Relaxed surfaces of SrMg2Au (Cmcm)

Miller indices refer to the conventional cell with roughly a = 4.4 Å, b = 11.1 Å, c = 8.3 Å. A slab's termination, or an adsorbate's site, needn't be the most stable one. Unless it was free, the lattice is the bulk crystal's, which may come from another functional.

A (010) slab (6 Au, 12 Mg and 6 Sr atoms), relaxed in r2SCAN:
24
Lattice="4.4302 0 0 0 8.3625 0 0 0 31.1875" pbc="T T F"
Sr 0 6.272 7.763
Mg 2.215 0.555 9.025
Mg 2.215 3.626 9.025
Au 0 2.091 9.762
Au 2.215 6.272 10.011
Mg 0 4.686 10.919
Mg 0 7.857 10.919
Sr 2.215 2.091 12.199
Sr 2.215 6.272 13.335
Mg 0 0.488 14.625
Mg 0 3.693 14.625
Au 2.215 2.091 15.385
Au 0 6.272 15.803
Mg 2.215 4.67 16.563
Mg 2.215 7.874 16.563
Sr 0 2.091 17.853
Sr 0 6.272 18.989
Mg 2.215 0.505 20.269
Mg 2.215 3.676 20.269
Au 0 2.091 21.177
Au 2.215 6.272 21.425
Mg 0 4.736 22.163
Mg 0 7.807 22.163
Sr 2.215 2.091 23.424

A (041) slab (8 Au, 16 Mg and 8 Sr atoms), relaxed in r2SCAN:
32
Lattice="4.4302 0 0 2.2151 17.6558 0 0 0 24.9562" pbc="T T F"
Mg 2.215 15.608 7.828
Mg 2.216 2.319 8.222
Au 4.432 0.718 8.314
Sr 4.431 9.766 8.317
Sr 4.431 5.279 8.574
Mg 2.216 12.689 8.754
Au 4.431 14.354 8.986
Mg 4.431 17.112 9.279
Mg 2.216 7.651 10.297
Au 2.216 10.479 10.507
Mg 4.43 12.266 10.858
Sr 4.431 1.848 11.119
Sr 2.215 15.152 11.327
Mg 2.216 4.675 11.393
Au 4.431 6.393 11.525
Mg 4.431 9.243 11.801
Mg 4.429 17.476 13.155
Au 2.215 2.67 13.431
Mg 4.43 4.388 13.564
Sr 2.215 11.567 13.63
Sr 2.215 7.215 13.838
Mg 4.43 14.453 14.098
Au 2.215 16.24 14.449
Mg 4.43 1.412 14.659
Mg 4.429 9.607 15.677
Au 4.43 12.365 15.97
Mg 2.214 14.03 16.203
Sr 2.214 3.784 16.382
Au 2.214 8.345 16.642
Sr 4.429 16.953 16.639
Mg 4.429 6.744 16.734
Mg 2.215 11.111 17.128

A (130) slab (8 Au, 16 Mg and 8 Sr atoms), relaxed in r2SCAN:
32
Lattice="8.3625 0 0 0 8.7272 0 0 0 25.7983" pbc="T T F"
Au 6.272 7.02 8.054
Sr 6.272 3.859 8.151
Mg 4.664 0.476 8.579
Mg 7.88 0.476 8.579
Mg 0.538 6.351 8.623
Mg 3.643 6.351 8.623
Sr 2.091 3.01 9.068
Au 2.091 8.49 9.45
Au 6.272 1.724 10.51
Sr 6.272 7.117 11.074
Mg 0.491 0.904 11.478
Mg 3.69 0.904 11.478
Mg 4.682 3.854 11.453
Mg 7.862 3.854 11.453
Sr 2.091 6.395 11.938
Au 2.091 3.101 12.309
Au 6.272 5.039 13.49
Sr 6.272 1.745 13.86
Mg 0.5 4.285 14.346
Mg 3.681 4.285 14.346
Mg 4.672 7.236 14.321
Mg 7.872 7.236 14.321
Sr 2.091 1.023 14.724
Au 2.091 6.416 15.288
Au 6.272 8.376 16.349
Sr 6.272 5.13 16.73
Mg 4.719 1.789 17.175
Mg 7.824 1.789 17.175
Mg 0.483 7.664 17.219
Mg 3.699 7.664 17.219
Sr 2.091 4.281 17.647
Au 2.091 1.119 17.744

A (112) slab (8 Au, 16 Mg and 8 Sr atoms), relaxed in r2SCAN:
32
Lattice="6.0754 0 0 -2.8449 11.7474 0 0 0 25.8676" pbc="T T F"
Mg 3.399 1.732 7.848
Au -0.702 11.097 8.229
Sr -0.512 4.588 8.287
Mg -0.799 8.306 8.483
Sr 2.278 10.218 8.496
Mg 2.519 6.59 8.72
Au 2.451 3.877 9.27
Mg 0.837 1.475 9.406
Au 3.629 8.146 10.776
Mg -0.897 10.501 10.798
Sr 3.893 1.748 11.32
Mg 3.6 5.353 11.335
Mg 0.911 3.707 11.594
Sr 0.567 7.267 11.59
Au 0.801 0.906 12.177
Mg 2.488 10.252 12.277
Mg 3.588 7.607 13.59
Au 2.044 5.206 13.69
Mg 1.934 2.404 14.274
Sr -0.567 10.591 14.278
Mg 5.32 0.758 14.532
Sr -1.048 4.363 14.547
Mg 0.897 7.358 15.069
Au 2.446 9.712 15.091
Mg 2.008 4.636 16.462
Au 0.394 2.234 16.598
Mg -2.519 11.269 17.147
Sr 3.797 7.641 17.371
Mg 0.799 9.552 17.384
Sr 3.357 1.524 17.581
Au 0.702 6.761 17.638
Mg -0.554 4.379 18.019
